Relaxed structures: In0.25Ga0.75As/Al0.75Ga0.25As0.75P0.25 on GaAs(001)

Each layer is strained to the substrate's lattice, and an alloy is one quasirandom cell.

A superlattice of the two layers (Al18As43Ga23In7P5), relaxed in r2SCAN:
96
Lattice="7.9917 0 0 0 7.9917 0 0 0 34.2979" pbc="T T T"
Ga 4.056 0.008 0.726
In 7.937 0.004 0.717
Ga 4.033 3.987 0.742
Ga 7.949 3.992 0.736
As 2.094 0.003 2.119
As 1.992 3.991 2.059
As 5.992 3.984 2.239
As 5.907 0.011 2.32
In 2.008 2.013 3.71
Ga 5.977 2.014 3.729
In 2.01 5.977 3.702
Ga 5.977 5.977 3.683
As 7.902 1.996 5.232
As 4.102 5.982 5.215
As 7.882 5.993 5.193
As 4.081 2.006 5.253
Ga 4.042 4.011 6.625
Ga 7.938 4.011 6.624
Ga 4.045 7.973 6.629
Ga 7.94 7.973 6.626
As 2.006 4.081 7.954
As 1.998 7.902 7.974
As 5.992 0 8.106
As 5.977 3.996 8.087
In 2.02 2.008 9.501
Ga 5.978 2.01 9.501
Ga 2.019 5.978 9.48
Ga 5.982 5.983 9.495
As 7.985 5.913 10.862
As 4.015 5.996 10.947
As 4.106 1.99 11.042
As 7.886 2.085 10.96
Ga 4.046 4.015 12.403
Ga 7.927 4.025 12.397
Ga 4.055 7.967 12.423
In 7.939 7.967 12.43
As 1.988 4.001 13.696
As 2.1 7.989 13.825
As 5.985 4.025 13.922
As 5.899 7.973 14.025
In 2.008 2.043 15.375
Ga 5.969 2.025 15.376
In 2.01 5.951 15.384
Ga 5.969 5.974 15.419
As 4.084 2.032 16.914
As 7.889 2.014 16.879
As 4.077 5.962 16.934
As 7.899 5.979 16.899
Ga 4.029 0.005 18.281
Al 7.96 0.006 18.264
Al 7.917 3.991 18.317
Ga 4.066 3.992 18.36
As 1.994 0.006 19.659
As 6.001 0.004 19.714
As 1.988 3.991 19.679
P 6.003 3.992 19.729
Al 2.002 1.995 21.096
Al 5.991 2.037 21.074
Al 1.998 5.997 21.084
Al 5.994 5.955 21.063
As 4.009 2.008 22.503
As 7.979 2.003 22.486
As 4.009 5.984 22.481
As 7.978 5.99 22.481
Al 7.945 0.001 23.883
Al 4.039 4.006 23.917
Al 7.95 3.996 23.895
Ga 4.047 7.982 23.9
As 1.99 4.008 25.262
P 6.004 4.005 25.261
As 1.988 7.982 25.259
P 6.007 7.984 25.254
Al 1.989 2.002 26.638
Ga 6 1.993 26.567
Al 6.04 5.998 26.597
Al 1.949 5.992 26.68
As 4.014 1.995 27.994
As 7.973 2.001 28.021
As 4.017 5.998 27.985
P 7.967 5.99 28.011
Ga 4.048 4.001 29.387
Al 7.947 4.041 29.393
Al 7.983 7.945 29.37
Ga 4.007 7.987 29.402
P 5.984 4.006 30.747
As 2.016 4.004 30.758
As 1.991 7.982 30.804
As 6.005 7.983 30.801
Al 5.985 2.064 32.114
Al 5.975 5.929 32.135
Al 2.017 2.02 32.186
Al 2.027 5.971 32.208
As 7.967 2.102 33.51
As 7.966 5.89 33.52
As 4.034 2.007 33.591
As 4.035 5.984 33.618
